Relaxed structures: P63/mcm Y5Si3(10-10) on Fm-3m Cu(111)

2 cells of Y5Si3(10-10) on 20 of Cu(111), with [1-210] along [2-1-1]; the film is strained by +3.6% and −1.1% in the plane and −0.6% along its normal. The learned potential PET-MAD placed the film on the substrate, for up to three pairs of terminations. DFT then relaxed up to 6 Å on each side of the interface, with the rest of the substrate held and the rest of the film rigid, and the same atoms of each slab alone.

The interface (120 Cu, 24 Si and 40 Y atoms), relaxed in r2SCAN+rVV10:
184
Lattice="-7.5718 4.3716 0 -6.3098 -10.929 0 0 0 38.4" pbc="T T F"
Cu -8.833 -8.019 6.765
Cu -6.309 -8.019 6.765
Cu -12.619 -5.834 6.765
Cu -10.095 -5.834 6.765
Cu -7.571 -5.834 6.765
Cu -5.047 -5.834 6.765
Cu -11.357 -3.648 6.765
Cu -8.833 -3.648 6.765
Cu -6.309 -3.648 6.765
Cu -3.785 -3.648 6.765
Cu -10.095 -1.462 6.765
Cu -7.571 -1.462 6.765
Cu -5.047 -1.462 6.765
Cu -2.523 -1.462 6.765
Cu -8.833 0.724 6.765
Cu -6.309 0.724 6.765
Cu -3.785 0.724 6.765
Cu -1.261 0.724 6.765
Cu -7.571 2.909 6.765
Cu -5.047 2.909 6.765
Cu -6.31 -9.477 8.792
Cu -10.096 -7.291 8.792
Cu -7.572 -7.291 8.792
Cu -5.048 -7.291 8.792
Cu -11.358 -5.105 8.792
Cu -8.834 -5.106 8.792
Cu -6.31 -5.106 8.792
Cu -3.786 -5.106 8.792
Cu -10.096 -2.92 8.792
Cu -7.572 -2.92 8.792
Cu -5.048 -2.92 8.792
Cu -2.524 -2.92 8.792
Cu -8.834 -0.734 8.792
Cu -6.31 -0.734 8.792
Cu -3.786 -0.734 8.792
Cu -1.262 -0.734 8.792
Cu -7.572 1.452 8.792
Cu -5.048 1.452 8.792
Cu -2.524 1.452 8.792
Cu -6.31 3.638 8.792
Cu -10.091 -8.741 10.825
Cu -7.567 -8.741 10.825
Cu -13.877 -6.555 10.825
Cu -11.353 -6.555 10.825
Cu -8.829 -6.555 10.825
Cu -6.305 -6.555 10.825
Cu -12.615 -4.369 10.825
Cu -10.091 -4.369 10.825
Cu -7.567 -4.369 10.825
Cu -5.043 -4.369 10.825
Cu -11.353 -2.184 10.825
Cu -8.829 -2.184 10.825
Cu -6.305 -2.184 10.825
Cu -3.781 -2.184 10.825
Cu -10.091 0.002 10.825
Cu -7.567 0.002 10.825
Cu -5.043 0.002 10.825
Cu -2.519 0.002 10.825
Cu -8.829 2.188 10.825
Cu -6.305 2.188 10.825
Cu -8.818 -3.643 12.849
Cu -10.094 -1.453 12.848
Cu -7.556 -1.462 12.849
Cu -7.57 -10.196 12.896
Cu -11.372 -8.003 12.859
Cu -8.842 -8.003 12.864
Cu -6.307 -8.02 12.885
Cu -12.624 -5.831 12.91
Cu -10.092 -5.811 12.866
Cu -7.558 -5.825 12.872
Cu -5.044 -5.831 12.871
Cu -11.365 -3.641 12.858
Cu -6.291 -3.648 12.868
Cu -3.777 -3.637 12.871
Cu -5.037 -1.463 12.873
Cu -2.513 -1.448 12.883
Cu -8.835 0.742 12.854
Cu -6.317 0.723 12.867
Cu -3.796 0.736 12.865
Cu -7.568 2.927 12.907
Cu -10.077 -2.929 14.842
Cu -8.803 -0.729 14.837
Cu -8.882 -9.438 14.901
Cu -7.587 -7.287 14.895
Cu -5.047 -7.268 14.929
Cu -10.146 -7.245 14.877
Cu -11.366 -5.068 14.928
Cu -8.805 -5.08 14.905
Cu -6.287 -5.106 14.934
Cu -3.776 -5.099 14.898
Cu -7.518 -2.937 14.886
Cu -5.023 -2.925 14.937
Cu -2.532 -2.915 14.926
Cu -6.296 -0.759 14.91
Cu -3.782 -0.71 14.9
Cu -7.597 1.452 14.92
Cu -5.102 1.483 14.883
Cu -6.328 -9.456 14.98
Cu -12.632 -7.276 15.008
Cu -1.278 -0.716 14.976
Cu -8.768 -2.216 16.797
Cu -10.288 -8.623 16.916
Cu -8.885 -6.566 16.868
Cu -11.24 -2.201 16.917
Cu -10.008 -0.079 16.911
Cu -7.518 -0.119 16.949
Cu -5.041 0.053 16.889
Cu -7.694 -8.709 17.002
Cu -5.042 -8.66 17.008
Cu -6.378 -6.596 17.001
Cu -7.533 -4.403 17.039
Cu -4.951 -4.429 16.999
Cu -9.981 -4.34 16.962
Cu -6.25 -2.215 17.049
Cu -1.316 -2.232 17
Cu -3.772 -2.11 17.011
Cu -2.591 0.093 16.997
Cu -11.411 -6.438 17.074
Cu -0.038 0.02 17.076
Cu -6.437 2.166 17.065
Si -11.125 -4.72 18.916
Si -6.23 -3.722 18.914
Si -7.821 1.016 18.912
Si -3.03 1.704 18.905
Y -4.858 -6.359 19.418
Y -3.27 -3.606 19.419
Y -6.424 -9.096 19.488
Y -1.692 -0.879 19.491
Y -8.505 -6.05 19.6
Y -8.762 -2.283 19.567
Y -5.367 -0.607 19.608
Y -5.587 3.184 19.672
Si -6.518 -7.192 21.69
Y -11.219 -4.489 21.668
Y -6.045 -3.841 21.669
Si -3.384 -1.758 21.692
Si -10.744 -1.127 21.665
Y -8.074 0.964 21.665
Y -2.888 1.626 21.668
Si -7.582 4.333 21.716
Y -8.503 -6.067 23.433
Y -8.772 -2.269 23.422
Y -5.346 -0.598 23.435
Y -5.614 3.192 23.453
Y -6.425 -9.086 24.06
Y -4.851 -6.352 24.055
Y -3.27 -3.622 24.06
Y -1.696 -0.887 24.055
Si -10.895 -4.675 24.506
Si -6.373 -3.655 24.505
Si -7.74 0.789 24.506
Si -3.219 1.809 24.505
Si -7.114 -6.867 26.059
Si -10.157 -1.47 26.062
Si -3.958 -1.402 26.059
Si -7.002 3.994 26.062
Y -10.216 -6.9 26.504
Y -8.636 -4.169 26.512
Y -7.061 -1.436 26.504
Y -5.481 1.295 26.512
Y -4.981 -4.461 27.128
Y -12.296 -3.877 27.127
Y -1.826 1.004 27.128
Y -9.141 1.587 27.127
Y -7.492 -6.658 28.884
Si -10.322 -5.016 28.918
Si -6.952 -3.316 28.916
Y -9.788 -1.68 28.884
Y -4.337 -1.194 28.884
Si -7.167 0.449 28.918
Si -3.798 2.149 28.916
Y -6.633 3.784 28.884
Y -4.769 -8.231 30.857
Y -4.944 -4.493 30.852
Y -1.614 -2.766 30.857
Y -1.789 0.972 30.852
Y -10.214 -6.898 31.233
Y -8.636 -4.163 31.232
Y -7.059 -1.433 31.233
Y -5.481 1.302 31.232
Si -7.258 -6.77 31.664
Si -10.006 -1.552 31.669
Si -4.103 -1.305 31.664
Si -6.851 3.913 31.669

The strained slab of P63/mcm Y5Si3(10-10) alone (24 Si and 40 Y atoms), relaxed in r2SCAN+rVV10:
64
Lattice="-7.5718 4.3716 0 -6.3098 -10.929 0 0 0 25.92" pbc="T T F"
Si -11.087 -4.575 6.557
Si -6.2 -3.759 6.558
Si -7.932 0.889 6.557
Si -3.045 1.705 6.558
Y -6.436 -9.083 7.055
Y -4.855 -6.353 7.062
Y -3.281 -3.618 7.055
Y -1.7 -0.888 7.062
Y -8.557 -6.035 7.372
Y -8.728 -2.297 7.374
Y -5.403 -0.571 7.372
Y -5.573 3.168 7.374
Si -6.52 -7.216 9.346
Si -3.194 -5.488 9.346
Y -11.243 -4.491 9.341
Y -6.043 -3.843 9.341
Si -3.365 -1.752 9.346
Si -0.039 -0.023 9.346
Y -8.088 0.974 9.341
Y -2.889 1.621 9.341
Y -8.507 -6.065 11.099
Y -8.78 -2.269 11.099
Y -5.352 -0.601 11.099
Y -5.625 3.195 11.099
Y -6.432 -9.085 11.737
Y -4.859 -6.351 11.732
Y -3.277 -3.621 11.737
Y -1.704 -0.886 11.732
Si -10.902 -4.674 12.183
Si -6.381 -3.654 12.182
Si -7.747 0.79 12.183
Si -3.226 1.81 12.182
Si -7.121 -6.866 13.736
Si -10.164 -1.469 13.739
Si -3.966 -1.401 13.736
Si -7.009 3.995 13.739
Y -10.223 -6.899 14.181
Y -8.643 -4.168 14.189
Y -7.069 -1.435 14.181
Y -5.488 1.297 14.189
Y -4.988 -4.46 14.805
Y -12.303 -3.876 14.804
Y -1.833 1.005 14.805
Y -9.148 1.588 14.804
Y -7.499 -6.657 16.561
Si -10.329 -5.015 16.595
Si -6.96 -3.314 16.593
Y -9.795 -1.679 16.562
Y -4.344 -1.193 16.561
Si -7.174 0.45 16.595
Si -3.805 2.15 16.593
Y -6.64 3.785 16.562
Y -4.776 -8.23 18.534
Y -4.951 -4.491 18.529
Y -1.621 -2.765 18.534
Y -1.796 0.973 18.529
Y -10.221 -6.897 18.91
Y -8.643 -4.162 18.909
Y -7.066 -1.432 18.91
Y -5.488 1.303 18.909
Si -7.265 -6.769 19.341
Si -10.013 -1.551 19.347
Si -4.11 -1.304 19.341
Si -6.858 3.914 19.347

The interface (120 Cu, 24 Si and 40 Y atoms), relaxed in r2SCAN+rVV10:
184
Lattice="-7.5718 4.3716 0 -6.3098 -10.929 0 0 0 38.4" pbc="T T F"
Cu -8.833 -8.019 6.735
Cu -6.309 -8.019 6.735
Cu -12.619 -5.834 6.735
Cu -10.095 -5.834 6.735
Cu -7.571 -5.834 6.735
Cu -5.047 -5.834 6.735
Cu -11.357 -3.648 6.735
Cu -8.833 -3.648 6.735
Cu -6.309 -3.648 6.735
Cu -3.785 -3.648 6.735
Cu -10.095 -1.462 6.735
Cu -7.571 -1.462 6.735
Cu -5.047 -1.462 6.735
Cu -2.523 -1.462 6.735
Cu -8.833 0.724 6.735
Cu -6.309 0.724 6.735
Cu -3.785 0.724 6.735
Cu -1.261 0.724 6.735
Cu -7.571 2.909 6.735
Cu -5.047 2.909 6.735
Cu -6.31 -9.477 8.763
Cu -10.096 -7.291 8.763
Cu -7.572 -7.291 8.763
Cu -5.048 -7.291 8.763
Cu -11.358 -5.105 8.763
Cu -8.834 -5.106 8.763
Cu -6.31 -5.106 8.763
Cu -3.786 -5.106 8.763
Cu -10.096 -2.92 8.763
Cu -7.572 -2.92 8.763
Cu -5.048 -2.92 8.763
Cu -2.524 -2.92 8.763
Cu -8.834 -0.734 8.763
Cu -6.31 -0.734 8.763
Cu -3.786 -0.734 8.763
Cu -1.262 -0.734 8.763
Cu -7.572 1.452 8.763
Cu -5.048 1.452 8.763
Cu -2.524 1.452 8.763
Cu -6.31 3.638 8.763
Cu -10.091 -8.741 10.795
Cu -7.567 -8.741 10.795
Cu -13.877 -6.555 10.795
Cu -11.353 -6.555 10.795
Cu -8.829 -6.555 10.795
Cu -6.305 -6.555 10.795
Cu -12.615 -4.369 10.795
Cu -10.091 -4.369 10.795
Cu -7.567 -4.369 10.795
Cu -5.043 -4.369 10.795
Cu -11.353 -2.184 10.795
Cu -8.829 -2.184 10.795
Cu -6.305 -2.184 10.795
Cu -3.781 -2.184 10.795
Cu -10.091 0.002 10.795
Cu -7.567 0.002 10.795
Cu -5.043 0.002 10.795
Cu -2.519 0.002 10.795
Cu -8.829 2.188 10.795
Cu -6.305 2.188 10.795
Cu -7.562 -10.197 12.833
Cu -8.832 -8.004 12.833
Cu -6.31 -8.021 12.835
Cu -7.564 -5.827 12.836
Cu -5.047 -5.822 12.818
Cu -11.333 -3.652 12.82
Cu -6.294 -3.635 12.842
Cu -10.094 -1.465 12.818
Cu -7.549 -1.464 12.826
Cu -5.049 -1.466 12.838
Cu -2.515 -1.45 12.827
Cu -8.819 0.747 12.832
Cu -3.786 0.734 12.826
Cu -7.535 2.901 12.834
Cu -11.333 -8.011 12.871
Cu -12.611 -5.834 12.854
Cu -10.075 -5.843 12.854
Cu -8.818 -3.648 12.879
Cu -3.777 -3.632 12.86
Cu -6.299 0.725 12.884
Cu -8.845 -9.436 14.839
Cu -4.999 -7.288 14.796
Cu -3.798 -5.13 14.848
Cu -1.191 -0.766 14.81
Cu -8.804 -0.74 14.777
Cu -3.814 -0.725 14.83
Cu -6.308 -9.474 14.899
Cu -12.572 -7.299 14.919
Cu -7.596 -7.288 14.871
Cu -11.307 -5.118 14.859
Cu -8.813 -5.125 14.927
Cu -6.316 -5.08 14.856
Cu -10.104 -2.899 14.912
Cu -7.534 -2.903 14.913
Cu -5.053 -2.9 14.936
Cu -2.492 -2.87 14.884
Cu -6.303 -0.758 14.932
Cu -5.028 1.463 14.918
Cu -10.07 -7.28 14.999
Cu -7.575 1.459 14.957
Cu -6.232 -6.625 16.732
Cu -10.045 -0.055 16.707
Cu -2.438 -0.038 16.661
Cu -12.494 -4.312 16.797
Cu -7.6 -8.753 16.94
Cu -4.987 -4.412 16.884
Cu -10.023 -4.329 16.934
Cu -8.804 -2.157 16.875
Cu -3.725 -2.171 16.912
Cu -7.603 -0.069 16.916
Cu -7.549 4.289 16.913
Cu -7.57 -4.331 16.959
Cu -5.063 -0.012 16.962
Cu -6.292 2.119 16.989
Cu -11.354 -6.501 17.063
Cu -3.77 2.165 17.066
Cu -8.774 -6.584 17.202
Cu -6.19 -2.239 17.546
Cu -8.771 2.196 17.518
Cu -11.318 -2.22 17.649
Y -3.212 -0.067 19.134
Y -6.037 -9.346 19.156
Y -6.426 -5.564 19.158
Y -3.017 -3.917 19.184
Y -6.853 0.182 19.543
Y -10.084 -5.252 19.572
Y -8.497 -2.548 19.577
Y -5.337 2.942 19.553
Si -8.522 -7.962 19.734
Si -5.406 -2.51 19.97
Si -8.433 2.849 19.964
Si -4.015 -6.909 20.06
Si -12.258 -5.823 21.622
Si -7.812 -4.741 21.618
Si -9.105 -0.335 21.601
Si -4.642 0.718 21.606
Y -1.495 0.706 22.03
Y -6.235 -7.467 22.066
Y -4.707 -4.722 22.087
Y -3.132 -1.975 22.072
Y -9.874 -7.204 22.59
Y -10.192 -3.372 22.634
Y -6.746 -1.718 22.633
Y -7.04 2.083 22.612
Si -7.892 -8.349 24.444
Si -4.624 -6.576 24.443
Y -12.689 -5.578 24.444
Y -7.401 -4.979 24.444
Si -4.737 -2.885 24.444
Si -1.469 -1.112 24.443
Y -9.534 -0.114 24.444
Y -4.246 0.485 24.444
Y -9.912 -7.175 26.222
Y -10.181 -3.385 26.223
Y -6.757 -1.711 26.222
Y -7.026 2.08 26.223
Y -6.259 -7.464 26.847
Y -3.104 -2 26.847
Y -4.678 -4.735 26.853
Y -1.523 0.73 26.853
Si -12.318 -5.782 27.271
Si -7.765 -4.777 27.271
Si -9.163 -0.317 27.271
Si -4.611 0.688 27.271
Si -8.495 -7.992 28.986
Si -4.011 -6.94 28.986
Si -5.34 -2.528 28.986
Si -0.856 -1.476 28.986
Y -10.043 -5.282 29.216
Y -8.461 -2.552 29.203
Y -6.888 0.183 29.216
Y -5.306 2.913 29.203
Y -6.1 -9.378 29.87
Y -6.412 -5.555 29.875
Y -2.945 -3.913 29.87
Y -3.257 -0.091 29.875
Si -11.788 -6.108 31.524
Si -8.307 -4.463 31.529
Si -8.633 -0.644 31.524
Si -5.152 1.001 31.529
Y -9.352 -7.504 31.74
Y -10.728 -3.045 31.739
Y -6.197 -2.039 31.74
Y -7.573 2.419 31.739

The strained slab of P63/mcm Y5Si3(10-10) alone (24 Si and 40 Y atoms), relaxed in r2SCAN+rVV10:
64
Lattice="-7.5718 4.3716 0 -6.3098 -10.929 0 0 0 25.6" pbc="T T F"
Y -5.979 -9.411 6.487
Y -6.411 -5.527 6.487
Y -2.823 -3.95 6.488
Y -3.252 -0.055 6.486
Y -9.977 -5.322 6.992
Y -8.437 -2.569 7.001
Y -6.814 0.137 6.998
Y -5.295 2.902 6.996
Si -8.423 -8.049 7.211
Si -11.577 -2.587 7.211
Si -5.267 -2.586 7.213
Si -8.424 2.875 7.211
Si -12.239 -5.817 8.983
Si -7.737 -4.78 8.982
Si -9.086 -0.353 8.983
Si -4.579 0.689 8.982
Y -6.216 -7.484 9.384
Y -4.617 -4.764 9.373
Y -3.064 -2.018 9.381
Y -1.458 0.698 9.375
Y -9.856 -7.218 9.991
Y -10.138 -3.414 9.994
Y -6.703 -1.752 9.995
Y -6.983 2.049 9.994
Si -7.842 -8.38 11.8
Si -4.574 -6.607 11.8
Y -12.639 -5.609 11.8
Y -7.351 -5.01 11.8
Si -4.687 -2.915 11.8
Si -1.419 -1.142 11.8
Y -9.484 -0.145 11.8
Y -4.197 0.454 11.8
Y -9.862 -7.206 13.578
Y -10.131 -3.416 13.579
Y -6.707 -1.741 13.578
Y -6.976 2.049 13.579
Y -6.209 -7.495 14.204
Y -4.628 -4.765 14.209
Y -3.054 -2.031 14.204
Y -1.473 0.699 14.209
Si -12.268 -5.812 14.627
Si -7.716 -4.808 14.627
Si -9.113 -0.348 14.627
Si -4.561 0.657 14.627
Si -8.445 -8.023 16.342
Si -11.533 -2.599 16.343
Si -5.29 -2.559 16.342
Si -8.378 2.865 16.343
Y -9.993 -5.312 16.573
Y -8.411 -2.583 16.559
Y -6.838 0.152 16.573
Y -5.256 2.882 16.559
Y -6.05 -9.409 17.227
Y -6.362 -5.586 17.231
Y -2.896 -3.944 17.227
Y -3.207 -0.122 17.231
Si -11.738 -6.139 18.881
Si -8.258 -4.494 18.885
Si -8.583 -0.674 18.881
Si -5.103 0.97 18.885
Y -9.302 -7.535 19.096
Y -10.678 -3.076 19.095
Y -6.147 -2.07 19.096
Y -7.523 2.388 19.095

The interface (120 Cu, 24 Si and 40 Y atoms), relaxed in r2SCAN+rVV10:
184
Lattice="-7.5718 4.3716 0 -6.3098 -10.929 0 0 0 38.4" pbc="T T F"
Cu -8.833 -8.019 6.866
Cu -6.309 -8.019 6.866
Cu -12.619 -5.834 6.866
Cu -10.095 -5.834 6.866
Cu -7.571 -5.834 6.866
Cu -5.047 -5.834 6.866
Cu -11.357 -3.648 6.866
Cu -8.833 -3.648 6.866
Cu -6.309 -3.648 6.866
Cu -3.785 -3.648 6.866
Cu -10.095 -1.462 6.866
Cu -7.571 -1.462 6.866
Cu -5.047 -1.462 6.866
Cu -2.523 -1.462 6.866
Cu -8.833 0.724 6.866
Cu -6.309 0.724 6.866
Cu -3.785 0.724 6.866
Cu -1.261 0.724 6.866
Cu -7.571 2.909 6.866
Cu -5.047 2.909 6.866
Cu -6.31 -9.477 8.893
Cu -10.096 -7.291 8.893
Cu -7.572 -7.291 8.893
Cu -5.048 -7.291 8.893
Cu -11.358 -5.105 8.893
Cu -8.834 -5.106 8.893
Cu -6.31 -5.106 8.893
Cu -3.786 -5.106 8.893
Cu -10.096 -2.92 8.893
Cu -7.572 -2.92 8.893
Cu -5.048 -2.92 8.893
Cu -2.524 -2.92 8.893
Cu -8.834 -0.734 8.893
Cu -6.31 -0.734 8.893
Cu -3.786 -0.734 8.893
Cu -1.262 -0.734 8.893
Cu -7.572 1.452 8.893
Cu -5.048 1.452 8.893
Cu -2.524 1.452 8.893
Cu -6.31 3.638 8.893
Cu -10.091 -8.741 10.926
Cu -7.567 -8.741 10.926
Cu -13.877 -6.555 10.926
Cu -11.353 -6.555 10.926
Cu -8.829 -6.555 10.926
Cu -6.305 -6.555 10.926
Cu -12.615 -4.369 10.926
Cu -10.091 -4.369 10.926
Cu -7.567 -4.369 10.926
Cu -5.043 -4.369 10.926
Cu -11.353 -2.184 10.926
Cu -8.829 -2.184 10.926
Cu -6.305 -2.184 10.926
Cu -3.781 -2.184 10.926
Cu -10.091 0.002 10.926
Cu -7.567 0.002 10.926
Cu -5.043 0.002 10.926
Cu -2.519 0.002 10.926
Cu -8.829 2.188 10.926
Cu -6.305 2.188 10.926
Cu -6.309 -8.015 12.95
Cu -8.837 -3.632 12.916
Cu -3.785 -3.633 12.934
Cu -6.305 0.736 12.939
Cu -7.572 -10.186 12.963
Cu -8.842 -7.998 12.959
Cu -12.605 -5.831 13.002
Cu -10.104 -5.821 12.99
Cu -7.559 -5.813 12.977
Cu -5.055 -5.823 12.997
Cu -11.362 -3.647 12.989
Cu -6.306 -3.644 12.988
Cu -5.05 -1.453 12.972
Cu -10.087 -1.443 12.991
Cu -7.581 -1.443 12.997
Cu -2.522 -1.44 12.977
Cu -8.827 0.723 12.99
Cu -3.789 0.731 12.984
Cu -7.569 2.926 12.979
Cu -5.059 2.917 12.975
Cu -6.293 -9.463 15.005
Cu -8.843 -9.449 15
Cu -10.145 -7.3 14.998
Cu -7.553 -7.273 14.967
Cu -5.101 -7.306 15.005
Cu -8.828 -5.036 14.956
Cu -3.789 -5.027 14.978
Cu -10.054 -2.936 14.958
Cu -7.629 -2.938 14.963
Cu -5.018 -2.924 14.991
Cu -2.554 -2.92 14.969
Cu -6.309 -0.661 14.982
Cu -1.254 -0.682 14.997
Cu -7.519 1.448 14.977
Cu -5.057 1.453 15.027
Cu -11.351 -5.094 15.143
Cu -3.805 -0.737 15.062
Cu -6.303 3.639 15.086
Cu -6.303 -5.08 15.164
Cu -8.84 -0.718 15.185
Cu -11.303 -2.158 16.727
Cu -6.373 -2.182 16.732
Cu -8.849 -6.461 16.785
Cu -8.819 2.105 16.796
Cu -7.596 -8.707 17.015
Cu -2.489 0.01 17.034
Cu -13.807 -6.461 17.071
Cu -3.846 2.138 17.064
Cu -12.578 -4.345 17.22
Cu -3.771 -2.16 17.201
Cu -5.087 0.014 17.195
Cu -6.339 2.218 17.228
Cu -11.327 -6.572 17.261
Cu -6.335 -6.569 17.254
Cu -10.097 -4.356 17.289
Cu -5.049 -4.351 17.349
Cu -7.613 -4.331 17.288
Cu -10.075 -0.004 17.305
Cu -7.558 0.025 17.305
Cu -8.838 -2.173 17.355
Si -6.52 -8.901 19.116
Si -3.57 0.245 19.116
Y -9.079 -7.334 19.172
Y -3.978 -6.684 19.198
Y -6.106 -1.978 19.199
Y -1.009 -1.336 19.168
Si -6.574 -5.19 19.256
Si -3.518 -3.473 19.253
Y -12.128 -5.728 20.718
Y -5.537 1.433 20.72
Y -8.664 -4.059 20.781
Y -8.997 -0.228 20.782
Y -8.199 -9.796 21.457
Y -6.581 -7.078 21.518
Y -3.504 -1.583 21.517
Y -5.046 -4.33 21.591
Si -9.767 -7.063 21.9
Si -11.033 -2.687 21.933
Si -6.625 -1.6 21.932
Si -7.891 2.777 21.898
Si -5.921 -9.313 23.445
Si -4.167 0.652 23.445
Si -7.343 -4.85 23.471
Si -2.747 -3.812 23.472
Y -11.984 -7.609 23.913
Y -10.41 -4.876 23.905
Y -8.829 -2.145 23.913
Y -7.255 0.588 23.905
Y -8.334 -7.897 24.537
Y -4.91 -6.226 24.537
Y -5.179 -2.432 24.537
Y -1.755 -0.762 24.537
Y -5.556 -9.493 26.316
Si -10.35 -6.718 26.316
Y -7.689 -4.627 26.316
Y -2.401 -4.028 26.316
Si -10.464 -3.026 26.316
Si -7.195 -1.253 26.316
Y -4.534 0.837 26.316
Si -7.309 2.438 26.316
Y -8.346 -7.889 28.093
Y -4.901 -6.231 28.094
Y -5.191 -2.425 28.093
Y -1.746 -0.766 28.094
Y -11.985 -7.602 28.709
Y -10.399 -4.874 28.719
Y -8.83 -2.138 28.709
Y -7.245 0.591 28.719
Si -5.953 -9.268 29.158
Si -7.282 -4.845 29.155
Si -2.798 -3.803 29.158
Si -4.127 0.619 29.155
Si -9.75 -7.08 30.835
Si -11.06 -2.675 30.838
Si -6.595 -1.615 30.835
Si -7.905 2.789 30.838
Y -8.194 -9.792 31.099
Y -6.626 -7.056 31.09
Y -5.039 -4.327 31.099
Y -3.471 -1.592 31.09
Y -12.165 -5.668 31.607
Y -8.631 -4.064 31.61
Y -9.01 -0.203 31.607
Y -5.476 1.4 31.61

The strained slab of P63/mcm Y5Si3(10-10) alone (24 Si and 40 Y atoms), relaxed in r2SCAN+rVV10:
64
Lattice="-7.5718 4.3716 0 -6.3098 -10.929 0 0 0 25.6" pbc="T T F"
Y -8.894 -7.554 6.438
Y -4.364 -6.548 6.438
Y -5.738 -2.087 6.438
Y -1.209 -1.083 6.438
Si -6.483 -8.955 6.706
Si -6.777 -5.15 6.706
Si -3.328 -3.49 6.706
Si -3.622 0.315 6.706
Y -12.164 -5.679 8.385
Y -8.669 -4.054 8.385
Y -9.009 -0.215 8.385
Y -5.514 1.41 8.386
Y -8.21 -9.782 9.013
Y -6.628 -7.053 9.024
Y -5.055 -4.318 9.013
Y -3.472 -1.589 9.024
Si -9.749 -7.071 9.219
Si -11.081 -2.659 9.219
Si -6.594 -1.606 9.219
Si -7.926 2.806 9.219
Si -5.938 -9.278 10.978
Si -7.324 -4.828 10.978
Si -2.783 -3.814 10.978
Si -4.169 0.636 10.978
Y -11.992 -7.599 11.398
Y -10.418 -4.866 11.39
Y -8.837 -2.134 11.398
Y -7.263 0.599 11.39
Y -8.341 -7.886 12.021
Y -4.917 -6.216 12.021
Y -5.186 -2.422 12.021
Y -1.762 -0.751 12.021
Y -5.564 -9.482 13.8
Si -10.358 -6.707 13.8
Y -7.697 -4.617 13.801
Y -2.409 -4.018 13.8
Si -10.472 -3.016 13.801
Si -7.203 -1.243 13.8
Y -4.542 0.848 13.801
Si -7.316 2.449 13.801
Y -8.354 -7.879 15.578
Y -4.908 -6.22 15.578
Y -5.199 -2.414 15.578
Y -1.753 -0.756 15.578
Y -11.993 -7.592 16.194
Y -10.407 -4.863 16.203
Y -8.838 -2.127 16.194
Y -7.252 0.601 16.203
Si -5.961 -9.257 16.642
Si -7.29 -4.834 16.64
Si -2.806 -3.793 16.642
Si -4.135 0.63 16.64
Si -9.758 -7.069 18.32
Si -11.067 -2.665 18.323
Si -6.603 -1.605 18.32
Si -7.913 2.8 18.323
Y -8.201 -9.781 18.584
Y -6.634 -7.046 18.574
Y -5.046 -4.317 18.584
Y -3.479 -1.581 18.574
Y -12.172 -5.657 19.091
Y -8.639 -4.053 19.095
Y -9.018 -0.193 19.091
Y -5.484 1.411 19.095
